Relaxed surfaces of NbVO4 (Pbcn)

Miller indices refer to the conventional cell with roughly a = 4.6 Å, b = 11.7 Å, c = 4.9 Å. A slab's termination, or an adsorbate's site, needn't be the most stable one. Unless it was free, the lattice is the bulk crystal's, which may come from another functional.

A (001) slab (12 Nb, 48 O and 12 V atoms, net moment 12 μB), relaxed in r2SCAN:
72
Lattice="4.5581 0 0 0 11.6354 0 0 0 28.6479" pbc="T T F"
O 1.901 2.355 7.187
O 0.379 8.142 7.21
O 1.237 5.191 7.433
O 1.035 10.998 7.418
V 2.163 0.76 8.143
V 0.109 6.58 8.188
Nb 2.145 3.854 8.311
Nb 0.128 9.669 8.312
O 3.56 5.111 8.91
O 3.274 10.92 8.884
O 3.454 2.196 9.103
O 3.396 8 9.13
O 1.212 0.744 9.836
O 1.086 3.63 9.823
O 1.197 9.443 9.815
O 1.086 6.558 9.855
Nb 4.5 1.98 10.652
V 4.523 5.094 10.659
Nb 2.339 7.806 10.686
V 2.309 10.902 10.653
O 3.428 0.7 11.494
O 3.546 3.609 11.498
O 3.414 6.52 11.536
O 3.291 9.436 11.493
O 1.291 2.227 12.248
O 1.106 5.116 12.28
O 0.997 8.068 12.251
O 1.154 10.916 12.258
V 2.268 0.735 13.097
Nb 2.238 3.796 13.109
V 0 6.552 13.149
Nb 0.045 9.609 13.118
O 3.438 5.072 13.934
O 3.367 10.913 13.885
O 3.352 2.209 13.961
O 3.5 8.019 13.962
O 1.194 0.737 14.748
O 1.081 3.605 14.675
O 1.107 6.55 14.73
O 1.216 9.441 14.677
Nb 4.522 2.027 15.525
V 4.547 5.094 15.523
V 2.297 10.913 15.532
Nb 2.305 7.853 15.582
O 3.406 0.732 16.383
O 3.584 3.595 16.397
O 3.434 6.555 16.393
O 3.289 9.427 16.374
O 1.273 2.209 17.147
O 1.146 5.142 17.146
O 1.041 8.061 17.123
O 1.138 10.945 17.14
V 2.249 0.739 17.992
Nb 2.219 3.831 17.991
V 0.031 6.533 17.998
Nb 0.062 9.667 17.981
O 3.358 2.192 18.837
O 3.472 5.043 18.833
O 3.487 7.997 18.807
O 3.348 10.891 18.801
O 1.155 3.615 19.525
O 1.107 9.435 19.526
O 0.991 6.506 19.747
O 1.282 0.706 19.758
Nb 4.427 1.949 20.347
Nb 2.41 7.768 20.324
V 4.439 5.032 20.493
V 2.393 10.862 20.494
O 3.517 0.615 21.233
O 3.311 6.451 21.22
O 4.211 3.449 21.478
O 2.641 9.264 21.452

A (111) slab (16 Nb, 64 O and 16 V atoms, net moment 15.9 μB), relaxed in r2SCAN:
96
Lattice="6.6597 0 0 3.1166 12.1015 0 0 0 27.3399" pbc="T T F"
O 3.864 4.198 7.446
O 6.648 7.374 7.613
O 1.679 2.672 7.831
O 8.762 11.461 7.819
O 3.982 7.107 7.988
V 3.554 2.53 8.175
V 5.422 8.345 8.314
O 5.604 2.356 8.394
O 6.667 9.932 8.436
O 4.117 9.872 8.551
O 1.699 5.222 8.721
O 3.508 0.619 8.841
Nb 7.085 3.603 8.808
Nb 3.713 5.496 8.794
Nb 8.71 9.893 8.814
O 5.791 5.14 9.007
V 5.557 0.629 9.232
V 7.094 6.638 9.343
Nb 5.431 11.306 9.279
O 8.481 8.055 9.513
O 0.854 0.407 9.609
O 3.599 3.336 9.954
O 5.719 7.942 10.115
O 8.599 10.884 10.329
O 7.41 3.176 10.588
O 3.61 6.08 10.701
O 5.726 10.668 10.977
O 5.35 1.471 11.06
O 7.496 5.975 11.225
V 0.637 1.337 11.403
V 2.282 7.441 11.35
Nb 3.961 2.683 11.662
O 3.612 8.958 11.657
O 2.6 1.284 11.758
Nb 5.594 8.637 11.952
O 7.607 8.868 12.007
O 5.332 4.168 12.066
Nb 7.319 4.472 12.342
O 3.618 11.727 12.348
O 2.582 4.083 12.421
V 3.965 5.581 12.534
Nb 8.954 10.32 12.48
V 5.59 11.652 12.726
O 5.396 7.029 12.851
O 7.535 11.529 12.916
O 7.173 2.431 13.109
O 2.635 6.905 13.26
O 5.484 9.854 13.513
O 4.29 2.255 13.819
O 7.142 5.202 14.079
O 2.601 9.676 14.229
O 2.24 0.578 14.421
O 4.379 5.076 14.489
V 4.175 0.463 14.612
V 5.809 6.526 14.803
Nb 0.805 1.79 14.858
O 7.192 8.024 14.915
O 6.147 0.388 14.986
Nb 2.455 7.638 14.996
O 2.169 3.24 15.328
O 4.447 7.939 15.272
Nb 4.171 3.469 15.387
O 7.173 10.827 15.577
O 6.165 3.148 15.679
Nb 5.811 9.429 15.674
V 9.135 10.769 15.934
V 7.495 4.667 15.989
O 2.279 6.133 16.114
O 4.424 10.641 16.275
O 4.044 1.444 16.363
O 6.166 6.029 16.635
O 2.363 8.931 16.75
O 1.172 1.225 17.007
O 4.058 4.167 17.223
O 6.176 8.779 17.381
O 8.92 11.703 17.729
O 1.3 4.054 17.827
V 2.684 5.473 17.995
Nb 4.341 0.801 18.059
V 4.216 11.48 18.106
O 3.985 6.968 18.331
Nb 1.059 2.216 18.522
Nb 6.061 6.61 18.543
Nb 2.688 8.506 18.529
O 6.266 11.488 18.495
O 8.077 6.887 18.618
O 5.661 2.239 18.786
O 3.111 2.177 18.903
O 4.169 9.753 18.945
V 4.351 3.763 19.025
V 6.219 9.577 19.163
O 5.794 5 19.349
O 1.019 0.65 19.52
O 8.095 9.439 19.506
O 3.129 4.737 19.726
O 5.914 7.911 19.889

A (101) slab (16 Nb, 64 O and 16 V atoms, net moment 15.9 μB), relaxed in r2SCAN:
96
Lattice="6.6597 0 0 0 11.6354 0 0 0 29.107" pbc="T T F"
O 5.52 9.367 7.411
O 3.472 10.817 8.261
O 3.485 5.383 8.375
O 0.897 8 8.549
O 3.46 8.084 8.469
V 5.383 10.878 8.589
V 2.274 6.502 8.79
Nb 5.565 8.134 8.819
O 0.864 5.177 8.863
Nb 2.24 9.639 8.891
O 0.712 10.907 8.855
O 0.795 2.231 9.11
O 5.243 0.828 9.734
O 5.27 3.604 10.03
O 5.319 6.57 9.99
O 5.439 9.502 10.049
Nb 0.609 3.839 10.061
V 0.644 0.758 10.192
V 3.979 5.143 10.26
O 2.724 3.557 10.369
O 2.613 0.758 10.639
Nb 4.014 2.076 10.576
O 2.581 6.627 10.625
O 2.539 9.487 10.696
O 0.509 2.114 11.698
O 0.491 4.995 11.701
O 0.478 10.946 11.679
O 0.45 8.06 11.814
V 5.813 6.503 11.929
V 2.455 10.948 12.074
O 4.384 5.047 12.234
Nb 2.51 7.833 12.189
O 4.468 8.055 12.181
Nb 5.881 9.617 12.205
O 4.397 10.898 12.305
O 4.354 2.183 12.397
O 2.341 9.441 13.32
O 2.27 0.767 13.438
Nb 0.843 2.042 13.537
O 2.225 3.574 13.529
O 2.274 6.539 13.5
V 0.86 5.061 13.588
V 4.2 0.671 13.718
Nb 4.212 3.925 13.736
O 6.149 3.586 13.905
O 6.174 6.517 13.919
O 6.167 0.724 14.042
O 6.118 9.437 14.075
O 4.085 2.201 15.031
O 4.033 10.917 15.062
O 4.031 5.122 15.186
O 4.055 8.052 15.198
Nb 5.989 7.712 15.369
V 6.001 10.967 15.387
V 2.685 6.58 15.518
O 1.272 5.101 15.608
O 1.319 8.065 15.577
Nb 2.695 9.598 15.567
O 1.277 10.877 15.667
O 1.201 2.198 15.781
O 5.85 9.456 16.709
O 5.806 0.742 16.801
Nb 4.322 2.022 16.901
O 5.734 3.582 16.924
Nb 1.033 3.805 16.917
O 5.818 6.59 16.873
V 1.087 0.694 17.03
V 4.388 5.137 17.174
O 3.091 3.577 17.289
O 3.065 0.694 17.427
O 3.054 6.642 17.404
O 3.035 9.524 17.406
O 1.006 2.153 18.412
O 0.962 5.012 18.48
Nb 6.189 9.563 18.529
O 0.931 10.88 18.463
O 0.82 8.082 18.733
V 6.226 6.495 18.848
V 2.9 10.882 18.91
Nb 2.934 7.802 19.043
O 4.762 2.139 19.056
O 4.881 5.069 19.114
O 4.933 8.035 19.074
O 4.96 10.811 19.371
O 2.752 9.409 19.995
O 2.831 0.732 20.249
Nb 1.309 2.003 20.215
O 2.678 6.464 20.24
Nb 4.645 3.505 20.289
V 1.271 5.138 20.315
V 4.823 0.763 20.517
O 0.08 3.558 20.639
O 2.647 3.64 20.556
O 0.057 6.26 20.728
O 0.071 0.828 20.845
O 4.674 2.27 21.697

A (110) slab (12 Nb, 48 O and 12 V atoms, net moment 12 μB), relaxed in r2SCAN:
72
Lattice="4.8597 0 0 -0.0043 12.4963 0 0 0 27.1935" pbc="T T F"
O 3.49 4.887 7.1
O 3.816 11.122 7.085
O 4.234 1.369 7.717
O 3.074 7.61 7.744
V 3.652 3.147 7.814
V 3.639 9.4 7.82
O 2.009 2.909 8.542
O 0.436 9.145 8.523
Nb 3.438 6.009 8.61
Nb 3.863 12.26 8.591
O 4.481 4.184 9.193
O 2.813 10.44 9.181
O 1.949 5.457 9.598
O 0.492 11.704 9.563
O 2.817 0.563 10.086
Nb 1.166 3.454 10.12
O 4.483 6.798 10.127
Nb 1.252 9.707 10.111
O 2.057 8.08 10.644
O 0.392 1.834 10.67
V 1.315 0.105 11.181
V 1.151 6.374 11.2
O 2.782 3.257 11.323
O 4.538 9.543 11.307
V 3.598 1.479 11.712
O 0.387 4.64 11.681
V 3.679 7.73 11.721
O 2.052 10.9 11.664
O 2.805 5.954 12.212
O 4.456 12.248 12.169
O 2.021 1.096 12.8
O 0.406 7.35 12.784
Nb 3.624 4.362 12.862
Nb 3.695 10.618 12.867
O 4.49 2.491 13.226
O 2.803 8.763 13.195
O 2.07 3.736 13.986
O 0.382 10.007 13.957
Nb 1.174 1.879 14.314
Nb 1.245 8.135 14.32
O 4.466 5.147 14.398
O 2.852 11.404 14.381
O 0.414 0.252 15.013
O 2.067 6.544 14.97
O 2.818 1.598 15.517
V 1.193 4.77 15.462
O 4.485 7.857 15.5
V 1.272 11.021 15.47
O 0.334 2.956 15.874
O 2.091 9.241 15.857
V 3.719 6.119 15.983
V 3.556 12.394 16.001
O 2.814 4.414 16.54
O 4.479 10.664 16.511
Nb 3.622 2.787 17.068
O 0.39 5.701 17.057
Nb 3.706 9.044 17.058
O 2.052 11.936 17.096
O 4.38 0.789 17.621
O 2.924 7.042 17.584
O 2.059 2.058 18.004
O 0.391 8.315 17.99
Nb 1.01 0.241 18.594
Nb 1.434 6.491 18.572
O 2.866 9.591 18.637
O 4.441 3.351 18.654
V 1.234 3.099 19.363
O 1.794 4.89 19.444
V 1.223 9.353 19.365
O 0.645 11.131 19.47
O 1.05 1.38 20.101
O 1.389 7.616 20.082
